Relaxed surfaces of PdCr2O6 (P2/m)

Miller indices refer to the conventional cell with roughly a = 6.3 Å, b = 3.0 Å, c = 9.8 Å, beta = 106.7°. A slab's termination, or an adsorbate's site, needn't be the most stable one. Unless it was free, the lattice is the bulk crystal's, which may come from another functional.

A (20-1) slab with O added as an adsorbate (32 Cr, 97 O and 16 Pd atoms, net moment 2.6 μB), relaxed in RPBE with the first 102 atoms held:
145
Lattice="6.0027 0 0 0 19.2454 0 0 0 26.4125" pbc="T T F"
O 0 19.048 5.704
O 3.001 19.048 5.704
O 0 12.869 5.926
O 3.001 12.869 5.926
O 0 6.125 5.983
O 3.001 6.125 5.983
O 1.501 8.161 6.764
O 4.502 8.161 6.764
O 1.501 10.854 6.776
O 4.502 10.854 6.776
O 1.501 1.973 6.869
O 4.502 1.973 6.869
Pd 0 9.513 6.923
Pd 3.001 9.513 6.923
Cr 1.501 12.703 6.931
Cr 4.502 12.703 6.931
Cr 1.501 6.322 6.983
Cr 4.502 6.322 6.983
Pd 1.501 19.147 6.986
Pd 4.502 19.147 6.986
O 1.501 14.728 7.094
O 4.502 14.728 7.094
O 1.501 17.08 7.089
O 4.502 17.08 7.089
O 1.501 4.297 7.182
O 4.502 4.297 7.182
Cr 0 3.101 7.374
Cr 3.001 3.101 7.374
Cr 0 15.903 7.401
Cr 3.001 15.903 7.401
O 0 0.159 8.296
O 3.001 0.159 8.296
O 0 12.716 8.322
O 3.001 12.716 8.322
O 0 6.323 8.381
O 3.001 6.323 8.381
O 0 3.019 9.132
O 3.001 3.019 9.132
O 0 9.283 9.056
O 3.001 9.283 9.056
O 0 15.834 9.149
O 3.001 15.834 9.149
O 1.501 17.727 10.147
O 4.502 17.727 10.147
Cr 0 6.237 10.225
Cr 3.001 6.237 10.225
O 1.501 11.509 10.198
O 4.502 11.509 10.198
Cr 0 12.676 10.17
Cr 3.001 12.676 10.17
O 1.501 4.969 10.271
O 4.502 4.969 10.271
Pd 1.501 9.458 10.349
Pd 4.502 9.458 10.349
O 1.501 13.937 10.318
O 4.502 13.937 10.318
Pd 0 19.079 10.297
Pd 3.001 19.079 10.297
O 1.501 7.406 10.416
O 4.502 7.406 10.416
O 1.501 1.174 10.454
O 4.502 1.174 10.454
Cr 1.501 3.074 10.471
Cr 4.502 3.074 10.471
Cr 1.501 15.844 10.494
Cr 4.502 15.844 10.494
O 0 3.113 11.64
O 3.001 3.113 11.64
O 0 9.734 11.652
O 3.001 9.734 11.652
O 0 15.847 11.663
O 3.001 15.847 11.663
O 0 12.617 12.249
O 3.001 12.617 12.249
O 0 6.106 12.272
O 3.001 6.106 12.272
O 0 18.73 12.261
O 3.001 18.73 12.261
Cr 1.501 6.145 13.441
Cr 4.502 6.145 13.441
Cr 1.501 12.62 13.419
Cr 4.502 12.62 13.419
O 1.501 1.813 13.497
O 4.502 1.813 13.497
O 1.501 8.045 13.458
O 4.502 8.045 13.458
O 1.501 4.25 13.642
O 4.502 4.25 13.642
Pd 0 9.385 13.616
Pd 3.001 9.385 13.616
O 1.501 14.527 13.595
O 4.502 14.527 13.595
Pd 1.501 19.006 13.564
Pd 4.502 19.006 13.564
Cr 0 2.981 13.687
Cr 3.001 2.981 13.687
Cr 0 15.788 13.743
Cr 3.001 15.788 13.743
O 1.501 16.955 13.715
O 4.502 16.955 13.715
O 1.501 10.738 13.765
O 4.502 10.738 13.765
O 3.004 6.2 14.788
O 6 6.191 14.789
O 3.003 12.634 14.767
O 6.001 12.63 14.771
O 3.006 19.172 14.856
O 5.998 19.172 14.856
O 3.022 2.884 15.562
O 5.982 2.883 15.562
O 6 9.034 15.575
O 3.014 15.771 15.621
O 5.989 15.771 15.621
O 3.005 9.115 15.655
Cr 0.002 6.104 16.546
Cr 3.001 6.101 16.546
Cr 0.001 12.587 16.526
Cr 3 12.587 16.516
Cr 4.503 2.911 16.736
O 4.501 4.871 16.739
O 1.501 4.898 16.759
O 1.502 13.77 16.83
O 4.5 13.792 16.816
Cr 4.502 15.76 16.799
Pd 1.478 9.33 16.935
Pd 4.527 9.33 16.943
O 1.504 11.414 16.85
O 4.497 11.424 16.89
O 1.502 7.228 17.035
Pd 3.02 18.955 17.014
Pd 5.984 18.955 17.014
O 1.501 1.085 17.101
Cr 1.501 2.878 17.139
O 4.501 7.213 17.068
O 1.501 17.604 17.092
O 4.502 1.074 17.219
Cr 1.502 15.79 17.17
O 4.502 17.595 17.215
O 0.12 3.078 18.044
O 2.881 3.077 18.045
O 0.119 15.619 18.084
O 2.883 15.621 18.086
O 0.003 9.406 18.211
O 2.997 9.363 18.464
O 2.99 10.293 19.342

A (20-1) slab (32 Cr, 96 O and 16 Pd atoms, net moment 3.6 μB), relaxed in RPBE with the first 102 atoms held:
144
Lattice="6.0027 0 0 0 19.2454 0 0 0 26.4125" pbc="T T F"
O 0 19.048 5.704
O 3.001 19.048 5.704
O 0 12.869 5.926
O 3.001 12.869 5.926
O 0 6.125 5.983
O 3.001 6.125 5.983
O 1.501 8.161 6.764
O 4.502 8.161 6.764
O 1.501 10.854 6.776
O 4.502 10.854 6.776
O 1.501 1.973 6.869
O 4.502 1.973 6.869
Pd 0 9.513 6.923
Pd 3.001 9.513 6.923
Cr 1.501 12.703 6.931
Cr 4.502 12.703 6.931
Cr 1.501 6.322 6.983
Cr 4.502 6.322 6.983
Pd 1.501 19.147 6.986
Pd 4.502 19.147 6.986
O 1.501 14.728 7.094
O 4.502 14.728 7.094
O 1.501 17.08 7.089
O 4.502 17.08 7.089
O 1.501 4.297 7.182
O 4.502 4.297 7.182
Cr 0 3.101 7.374
Cr 3.001 3.101 7.374
Cr 0 15.903 7.401
Cr 3.001 15.903 7.401
O 0 0.159 8.296
O 3.001 0.159 8.296
O 0 12.716 8.322
O 3.001 12.716 8.322
O 0 6.323 8.381
O 3.001 6.323 8.381
O 0 3.019 9.132
O 3.001 3.019 9.132
O 0 9.283 9.056
O 3.001 9.283 9.056
O 0 15.834 9.149
O 3.001 15.834 9.149
O 1.501 17.727 10.147
O 4.502 17.727 10.147
Cr 0 6.237 10.225
Cr 3.001 6.237 10.225
O 1.501 11.509 10.198
O 4.502 11.509 10.198
Cr 0 12.676 10.17
Cr 3.001 12.676 10.17
O 1.501 4.969 10.271
O 4.502 4.969 10.271
Pd 1.501 9.458 10.349
Pd 4.502 9.458 10.349
O 1.501 13.937 10.318
O 4.502 13.937 10.318
Pd 0 19.079 10.297
Pd 3.001 19.079 10.297
O 1.501 7.406 10.416
O 4.502 7.406 10.416
O 1.501 1.174 10.454
O 4.502 1.174 10.454
Cr 1.501 3.074 10.471
Cr 4.502 3.074 10.471
Cr 1.501 15.844 10.494
Cr 4.502 15.844 10.494
O 0 3.113 11.64
O 3.001 3.113 11.64
O 0 9.734 11.652
O 3.001 9.734 11.652
O 0 15.847 11.663
O 3.001 15.847 11.663
O 0 12.617 12.249
O 3.001 12.617 12.249
O 0 6.106 12.272
O 3.001 6.106 12.272
O 0 18.73 12.261
O 3.001 18.73 12.261
Cr 1.501 6.145 13.441
Cr 4.502 6.145 13.441
Cr 1.501 12.62 13.419
Cr 4.502 12.62 13.419
O 1.501 1.813 13.497
O 4.502 1.813 13.497
O 1.501 8.045 13.458
O 4.502 8.045 13.458
O 1.501 4.25 13.642
O 4.502 4.25 13.642
Pd 0 9.385 13.616
Pd 3.001 9.385 13.616
O 1.501 14.527 13.595
O 4.502 14.527 13.595
Pd 1.501 19.006 13.564
Pd 4.502 19.006 13.564
Cr 0 2.981 13.687
Cr 3.001 2.981 13.687
Cr 0 15.788 13.743
Cr 3.001 15.788 13.743
O 1.501 16.955 13.715
O 4.502 16.955 13.715
O 1.501 10.738 13.765
O 4.502 10.738 13.765
O 3 6.194 14.785
O 5.997 6.195 14.782
O 2.999 12.638 14.767
O 5.999 12.636 14.765
O 3.004 19.166 14.858
O 5.997 19.179 14.855
O 3.02 2.887 15.547
O 5.986 2.89 15.579
O 2.999 9.059 15.614
O 5.995 9.059 15.614
O 3.012 15.761 15.607
O 5.989 15.763 15.637
Cr 2.991 6.115 16.546
Cr 5.996 6.114 16.542
Cr 2.991 12.568 16.519
Cr 5.997 12.571 16.516
Cr 4.473 2.919 16.741
O 4.492 4.883 16.735
O 1.483 4.914 16.76
O 1.495 11.393 16.8
O 4.493 11.403 16.838
O 1.484 13.748 16.84
O 4.493 13.775 16.83
Cr 4.47 15.749 16.802
Pd 1.495 9.321 16.919
Pd 4.496 9.321 16.927
O 1.494 7.245 17.02
Pd 2.998 18.956 17.025
Pd 5.961 18.954 17.002
O 1.476 1.086 17.103
Cr 1.45 2.88 17.134
O 4.494 7.23 17.056
O 1.476 17.602 17.09
O 4.482 1.076 17.217
Cr 1.449 15.788 17.17
O 4.482 17.592 17.214
O 2.857 3.081 18.011
O 0.096 3.083 18.068
O 0.096 15.614 18.114
O 2.857 15.617 18.057
O 2.992 9.421 18.205
O 6 9.422 18.204
